Relaxed point defects in NaB3 (P4/mbm)

Each is one defect in a periodic cell, named by the atoms that it adds and removes. Nearby atoms may have rearranged, and its site needn't be the most stable one. Unless it was free, the lattice is the bulk crystal's, which may come from another functional.

Zr in place of one Na atom (B72Na23Zr, charge +3), relaxed in r2SCAN:
96
Lattice="6.107 -6.107 4.2459 -6.107 -6.107 -4.2459 6.107 0 -8.4917" pbc="T T T"
B -0.009 -6.122 -11.847
B 2.271 -8.148 -10.608
B 1.009 -6.877 -10.605
B 0.752 -5.094 -10.636
B 2.031 -3.849 -10.632
B 3.032 -9.165 -9.372
B -0.012 -6.099 -9.371
B 3.04 -3.057 -9.399
Na 5.071 -10.195 -8.483
Na 0.832 -8.302 -8.482
Na 3.826 -6.932 -8.483
Na 2.155 -5.247 -8.485
Na 5.283 -3.842 -8.497
B 3.03 -9.16 -7.594
B -0.018 -6.094 -7.59
B 6.135 -6.117 -7.622
B 3.056 -3.067 -7.623
B 5.079 -11.449 -6.351
B 2.032 -9.935 -6.363
B 4.071 -8.403 -6.388
B 8.406 -8.155 -6.396
B 2.266 -8.139 -6.367
B -0.786 -7.119 -6.364
B 5.325 -7.142 -6.396
B 1.005 -6.873 -6.362
B 7.139 -6.896 -6.412
B 5.108 -5.351 -6.406
B 0.771 -5.09 -6.361
B 6.898 -5.087 -6.383
B 3.844 -4.086 -6.404
B 2.046 -3.841 -6.378
B 8.153 -3.83 -6.374
B 4.082 -2.295 -6.382
B 2.294 -2.058 -6.388
B 5.332 -1.017 -6.368
B 3.814 -10.179 -6.342
B -1.022 -5.32 -6.333
B 6.132 -6.13 -5.165
B 3.07 -3.074 -5.153
B 3.046 -9.151 -5.12
B -0.003 -6.115 -5.12
Na 2.215 -11.376 -4.25
Na 0.821 -8.339 -4.266
Na 3.912 -6.942 -4.267
Na -3.89 -5.337 -4.251
Na 2.212 -5.26 -4.259
Na 5.266 -3.9 -4.259
Na 0.905 -2.174 -4.264
Na 3.905 -0.869 -4.255
Na 5.239 -10.016 -4.23
Na 6.948 -8.337 -4.239
Na -2.186 -6.99 -4.247
Na 10.014 -6.967 -4.233
Na 8.318 -5.26 -4.237
Na -0.773 -3.879 -4.233
B 6.126 -6.117 -3.381
B 3.064 -3.066 -3.373
B 3.036 -9.141 -3.337
B 0.004 -6.134 -3.345
B 0.759 -11.196 -2.101
B 3.822 -10.164 -2.089
B 2.026 -9.943 -2.1
B -2.048 -8.405 -2.096
B 4.091 -8.375 -2.127
B 2.274 -8.135 -2.092
B -0.796 -7.139 -2.106
B 5.343 -7.119 -2.133
B 1.008 -6.882 -2.104
B 7.14 -6.893 -2.142
B -1.011 -5.345 -2.112
B 5.104 -5.337 -2.15
B 0.784 -5.088 -2.129
B 6.891 -5.096 -2.136
B -2.277 -4.07 -2.136
B 3.839 -4.072 -2.137
B 2.052 -3.829 -2.132
B 4.07 -2.282 -2.133
B 2.286 -2.043 -2.134
B 1.025 -0.774 -2.127
B 3.055 -9.141 -0.878
B 0.012 -6.109 -0.888
B 6.128 -6.106 -0.908
B 3.064 -3.048 -0.898
Zr 0.975 -8.197 -0.004
Na 3.979 -6.914 -0.008
Na 2.253 -5.185 -0.02
Na 5.246 -3.92 -0.02
Na 0.885 -2.177 0.005
B 3.064 -9.159 0.879
B 6.122 -6.099 0.878
B 3.061 -3.042 0.887
B 4.092 -8.388 2.111
B 5.343 -7.118 2.115
B 5.089 -5.34 2.105
B 3.819 -4.074 2.113
B 6.103 -6.127 3.358

Zr in place of one Na atom (B72Na23Zr, charge +1, atomic moments summing to 1.1 μB), loosely relaxed in r2SCAN:
96
Lattice="6.107 -6.107 4.2459 -6.107 -6.107 -4.2459 6.107 0 -8.4917" pbc="T T T"
B -0.006 -6.121 -11.847
B 2.275 -8.15 -10.612
B 1.009 -6.887 -10.609
B 0.762 -5.103 -10.623
B 2.021 -3.838 -10.636
B 3.045 -9.168 -9.378
B -0.007 -6.114 -9.376
B 3.051 -3.063 -9.392
Na 5.146 -10.131 -8.486
Na 0.846 -8.313 -8.484
Na 3.881 -6.959 -8.491
Na 2.189 -5.26 -8.499
Na 5.262 -3.863 -8.502
B 3.045 -9.164 -7.597
B -0.005 -6.109 -7.598
B 6.114 -6.089 -7.608
B 3.049 -3.066 -7.616
B 5.088 -11.451 -6.362
B 3.822 -10.178 -6.356
B 2.037 -9.938 -6.365
B 4.063 -8.396 -6.374
B 2.271 -8.151 -6.365
B 8.399 -8.143 -6.368
B -0.78 -7.124 -6.366
B 5.326 -7.128 -6.376
B 1.007 -6.885 -6.368
B 7.133 -6.873 -6.363
B -1.013 -5.334 -6.353
B 5.097 -5.338 -6.388
B 0.773 -5.1 -6.366
B 6.881 -5.073 -6.363
B 3.83 -4.076 -6.39
B 2.041 -3.839 -6.375
B 8.145 -3.825 -6.368
B 4.07 -2.292 -6.38
B 2.284 -2.053 -6.38
B 5.332 -1.024 -6.368
B 3.046 -9.159 -5.128
B -0.002 -6.12 -5.129
B 6.116 -6.114 -5.145
B 3.06 -3.065 -5.147
Na 2.212 -11.374 -4.254
Na 0.827 -8.331 -4.259
Na 3.9 -6.951 -4.251
Na 2.205 -5.258 -4.255
Na 5.262 -3.899 -4.254
Na 0.88 -2.193 -4.263
Na 5.249 -10.027 -4.25
Na 6.949 -8.327 -4.241
Na -2.203 -6.965 -4.244
Na 10.011 -6.966 -4.24
Na -3.908 -5.283 -4.249
Na 8.316 -5.263 -4.244
Na -0.801 -3.904 -4.234
Na 3.907 -0.864 -4.249
B 3.049 -9.155 -3.353
B -0.003 -6.121 -3.354
B 6.116 -6.113 -3.37
B 3.061 -3.06 -3.368
B 0.772 -11.21 -2.122
B 3.832 -10.174 -2.107
B 2.036 -9.949 -2.12
B -2.044 -8.399 -2.113
B 4.092 -8.39 -2.141
B 2.288 -8.144 -2.132
B -0.782 -7.142 -2.108
B 5.342 -7.123 -2.135
B 1.017 -6.874 -2.129
B 7.129 -6.89 -2.137
B -1.024 -5.346 -2.13
B 5.099 -5.339 -2.137
B 0.768 -5.072 -2.133
B 6.886 -5.099 -2.132
B -2.287 -4.085 -2.131
B 3.829 -4.071 -2.132
B 2.041 -3.824 -2.134
B 4.068 -2.283 -2.131
B 2.284 -2.045 -2.133
B 1.019 -0.781 -2.13
B 3.076 -9.158 -0.892
B 0.005 -6.084 -0.892
B 6.121 -6.111 -0.902
B 3.057 -3.05 -0.897
Zr 1.027 -8.149 -0.004
Na 3.962 -6.923 -0.007
Na 2.22 -5.201 -0.006
Na 5.243 -3.922 -0.012
Na 0.87 -2.187 0.002
B 3.08 -9.161 0.887
B 6.12 -6.111 0.881
B 3.054 -3.048 0.887
B 4.095 -8.396 2.129
B 5.344 -7.129 2.121
B 5.094 -5.345 2.112
B 3.822 -4.074 2.118
B 6.108 -6.119 3.353

Zr in place of one Na atom (B72Na23Zr, charge -1, atomic moments summing to 1.2 μB), loosely relaxed in r2SCAN:
96
Lattice="6.107 -6.107 4.2459 -6.107 -6.107 -4.2459 6.107 0 -8.4917" pbc="T T T"
B -0.005 -6.119 -11.848
B 2.286 -8.14 -10.615
B 1.017 -6.881 -10.615
B 0.759 -5.092 -10.622
B 2.015 -3.823 -10.637
B 3.049 -9.166 -9.382
B -0.002 -6.117 -9.379
B 3.054 -3.057 -9.39
Na 5.168 -10.105 -8.49
Na 0.846 -8.319 -8.489
Na 3.92 -6.984 -8.484
Na 2.213 -5.267 -8.499
Na 5.253 -3.883 -8.502
B 3.047 -9.166 -7.598
B 0.009 -6.114 -7.601
B 6.103 -6.079 -7.611
B 3.043 -3.061 -7.611
B 5.084 -11.455 -6.361
B 3.819 -10.186 -6.358
B 2.03 -9.935 -6.365
B 4.076 -8.407 -6.371
B 2.283 -8.147 -6.369
B 8.405 -8.126 -6.365
B -0.767 -7.135 -6.369
B 5.347 -7.149 -6.39
B 1.019 -6.887 -6.375
B 7.151 -6.862 -6.365
B -1.019 -5.351 -6.358
B 5.077 -5.346 -6.381
B 0.767 -5.094 -6.368
B 6.87 -5.057 -6.363
B 3.816 -4.082 -6.385
B 2.028 -3.829 -6.372
B 8.13 -3.813 -6.369
B 4.072 -2.297 -6.374
B 2.281 -2.041 -6.37
B 5.337 -1.031 -6.366
B 3.044 -9.167 -5.129
B 0.002 -6.123 -5.133
B 6.111 -6.098 -5.146
B 3.053 -3.053 -5.142
Na 3.915 -6.964 -4.256
Na 8.313 -5.261 -4.254
Na -3.929 -5.245 -4.254
Na 5.25 -3.912 -4.262
Na 2.202 -11.366 -4.244
Na 5.252 -10.022 -4.242
Na 0.845 -8.318 -4.242
Na 6.953 -8.314 -4.248
Na 10.012 -6.971 -4.246
Na -2.211 -6.948 -4.241
Na 2.208 -5.263 -4.25
Na -0.822 -3.918 -4.243
Na 0.854 -2.202 -4.249
Na 3.905 -0.852 -4.248
B 3.063 -9.166 -3.354
B 0.005 -6.112 -3.354
B 6.113 -6.109 -3.37
B 3.059 -3.056 -3.364
B 0.761 -11.194 -2.123
B 3.822 -10.196 -2.12
B 2.017 -9.927 -2.107
B -2.027 -8.402 -2.118
B 4.107 -8.402 -2.14
B 2.305 -8.125 -2.131
B -0.761 -7.15 -2.106
B 5.35 -7.135 -2.138
B 1.039 -6.867 -2.131
B 7.133 -6.879 -2.129
B -1.035 -5.351 -2.129
B 5.09 -5.343 -2.138
B 0.757 -5.056 -2.136
B 6.877 -5.088 -2.131
B -2.292 -4.097 -2.132
B 3.822 -4.076 -2.132
B 2.029 -3.813 -2.133
B 4.077 -2.287 -2.131
B 2.288 -2.034 -2.128
B 1.023 -0.77 -2.131
B 3.089 -9.169 -0.889
B 0 -6.076 -0.889
B 6.119 -6.109 -0.9
B 3.061 -3.045 -0.896
Zr 1 -8.168 -0.003
Na 3.945 -6.959 -0.013
Na 2.21 -5.213 -0.003
Na 5.246 -3.92 -0.008
Na 0.859 -2.201 -0.004
B 3.085 -9.17 0.882
B 6.113 -6.111 0.882
B 3.057 -3.045 0.887
B 4.108 -8.415 2.132
B 5.349 -7.145 2.12
B 5.081 -5.352 2.115
B 3.814 -4.08 2.118
B 6.103 -6.117 3.351

Zr in place of one Na atom (B72Na23Zr, atomic moments summing to 0.6 μB), loosely relaxed in r2SCAN:
96
Lattice="6.107 -6.107 4.2459 -6.107 -6.107 -4.2459 6.107 0 -8.4917" pbc="T T T"
B -0.004 -6.12 -11.848
B 2.281 -8.146 -10.614
B 1.013 -6.884 -10.612
B 0.759 -5.095 -10.625
B 2.012 -3.823 -10.642
B 3.046 -9.169 -9.379
B -0.005 -6.114 -9.378
B 3.049 -3.054 -9.393
Na 5.14 -10.135 -8.487
Na 0.845 -8.316 -8.487
Na 3.887 -6.956 -8.49
Na 2.196 -5.253 -8.503
Na 5.252 -3.867 -8.513
B 3.047 -9.164 -7.598
B 0.001 -6.108 -7.598
B 6.103 -6.087 -7.617
B 3.042 -3.061 -7.615
B 5.086 -11.453 -6.36
B 3.822 -10.182 -6.354
B 2.034 -9.936 -6.365
B 4.072 -8.4 -6.378
B 2.276 -8.149 -6.37
B 8.392 -8.129 -6.363
B -0.772 -7.132 -6.367
B 5.336 -7.134 -6.383
B 1.013 -6.887 -6.373
B 7.144 -6.874 -6.356
B 5.092 -5.334 -6.401
B 0.771 -5.097 -6.365
B 6.868 -5.061 -6.359
B 3.824 -4.076 -6.395
B 2.034 -3.834 -6.374
B 8.134 -3.819 -6.367
B 4.069 -2.292 -6.378
B 2.28 -2.048 -6.372
B 5.334 -1.027 -6.368
B -1.014 -5.341 -6.348
B 3.047 -9.162 -5.129
B -0.001 -6.125 -5.13
B 6.119 -6.11 -5.148
B 3.058 -3.061 -5.146
Na 2.21 -11.372 -4.252
Na 0.837 -8.326 -4.251
Na 3.903 -6.955 -4.251
Na 8.314 -5.264 -4.251
Na 5.257 -3.906 -4.26
Na 0.866 -2.201 -4.257
Na 5.251 -10.022 -4.242
Na 6.95 -8.321 -4.243
Na -2.2 -6.963 -4.237
Na 10.01 -6.97 -4.246
Na -3.902 -5.272 -4.248
Na 2.206 -5.263 -4.249
Na -0.808 -3.912 -4.232
Na 3.908 -0.864 -4.247
B 3.055 -9.151 -3.352
B 0.005 -6.12 -3.352
B 6.114 -6.111 -3.371
B 3.062 -3.06 -3.366
B 0.768 -11.201 -2.12
B 3.835 -10.177 -2.097
B 2.032 -9.937 -2.115
B -2.031 -8.406 -2.11
B 4.105 -8.402 -2.146
B 2.289 -8.13 -2.14
B -0.764 -7.155 -2.101
B 5.346 -7.13 -2.138
B 1.033 -6.88 -2.132
B 7.131 -6.885 -2.133
B -1.031 -5.349 -2.127
B 5.095 -5.34 -2.139
B 0.755 -5.061 -2.14
B 6.882 -5.093 -2.131
B -2.289 -4.09 -2.134
B 3.825 -4.076 -2.133
B 2.032 -3.819 -2.135
B 4.073 -2.287 -2.13
B 2.287 -2.04 -2.13
B 1.022 -0.777 -2.131
B 3.078 -9.166 -0.884
B -0.002 -6.078 -0.887
B 6.122 -6.11 -0.902
B 3.059 -3.048 -0.896
Zr 1.018 -8.154 0.001
Na 3.963 -6.938 -0.006
Na 2.211 -5.201 -0.006
Na 5.245 -3.922 -0.009
Na 0.862 -2.197 -0.001
B 3.083 -9.167 0.881
B 6.12 -6.11 0.882
B 3.056 -3.046 0.889
B 4.106 -8.412 2.136
B 5.348 -7.139 2.121
B 5.088 -5.35 2.112
B 3.817 -4.081 2.119
B 6.109 -6.118 3.353

Zr in place of one Na atom (B72Na23Zr, charge +2, atomic moments summing to 0.6 μB), loosely relaxed in r2SCAN:
96
Lattice="6.107 -6.107 4.2459 -6.107 -6.107 -4.2459 6.107 0 -8.4917" pbc="T T T"
B -0.003 -6.118 -11.849
B 2.274 -8.15 -10.612
B 1.01 -6.887 -10.609
B 0.768 -5.107 -10.622
B 2.039 -3.857 -10.622
B 3.046 -9.164 -9.377
B -0.007 -6.112 -9.377
B 3.049 -3.059 -9.392
Na 5.15 -10.122 -8.486
Na 0.844 -8.312 -8.483
Na 3.866 -6.956 -8.486
Na 2.176 -5.265 -8.481
Na 5.279 -3.842 -8.49
B 3.043 -9.161 -7.597
B -0.011 -6.105 -7.598
B 6.123 -6.096 -7.604
B 3.055 -3.064 -7.619
B 5.09 -11.447 -6.362
B 3.822 -10.175 -6.357
B 2.037 -9.937 -6.367
B 4.059 -8.395 -6.373
B 8.406 -8.159 -6.372
B 2.268 -8.147 -6.365
B -0.783 -7.119 -6.369
B 5.321 -7.132 -6.376
B 1.003 -6.879 -6.364
B 7.125 -6.881 -6.375
B -1.016 -5.327 -6.352
B 5.104 -5.341 -6.387
B 0.773 -5.096 -6.368
B 6.897 -5.082 -6.369
B 3.84 -4.076 -6.394
B 2.047 -3.84 -6.377
B 8.156 -3.827 -6.371
B 4.076 -2.289 -6.382
B 2.29 -2.056 -6.385
B 5.334 -1.02 -6.373
B 3.066 -3.069 -5.15
B 3.044 -9.156 -5.129
B -0.005 -6.112 -5.13
B 6.119 -6.119 -5.149
Na 2.213 -11.376 -4.259
Na 5.242 -10.031 -4.253
Na 0.817 -8.341 -4.272
Na -2.204 -6.97 -4.257
Na 3.903 -6.95 -4.255
Na -3.911 -5.3 -4.255
Na 2.211 -5.259 -4.264
Na -0.778 -3.877 -4.258
Na 5.265 -3.899 -4.254
Na 0.903 -2.177 -4.264
Na 3.908 -0.866 -4.255
Na 6.945 -8.339 -4.235
Na 10.01 -6.956 -4.235
Na 8.319 -5.254 -4.235
B 3.042 -9.156 -3.354
B 0.002 -6.121 -3.357
B 6.122 -6.116 -3.375
B 3.065 -3.063 -3.371
B 0.772 -11.213 -2.122
B 3.826 -10.171 -2.112
B 2.033 -9.954 -2.121
B -2.048 -8.393 -2.114
B 4.088 -8.382 -2.14
B 2.284 -8.151 -2.128
B -0.798 -7.125 -2.122
B 5.344 -7.122 -2.138
B 1.007 -6.874 -2.132
B 7.133 -6.893 -2.143
B -1.005 -5.332 -2.124
B 5.104 -5.34 -2.142
B 0.786 -5.078 -2.139
B 6.89 -5.102 -2.136
B -2.271 -4.067 -2.133
B 3.838 -4.07 -2.135
B 2.054 -3.829 -2.135
B 4.068 -2.282 -2.133
B 2.284 -2.048 -2.136
B 1.019 -0.783 -2.134
B 3.07 -9.151 -0.897
B 0.008 -6.09 -0.899
B 6.125 -6.114 -0.907
B 3.061 -3.049 -0.9
Zr 1.056 -8.111 -0.005
Na 3.973 -6.914 -0.013
Na 2.244 -5.186 -0.008
Na 5.244 -3.926 -0.018
Na 0.887 -2.175 -0.003
B 3.076 -9.162 0.887
B 6.124 -6.109 0.877
B 3.059 -3.045 0.885
B 4.095 -8.387 2.121
B 5.342 -7.12 2.114
B 5.099 -5.339 2.11
B 3.829 -4.068 2.115
B 6.107 -6.12 3.352
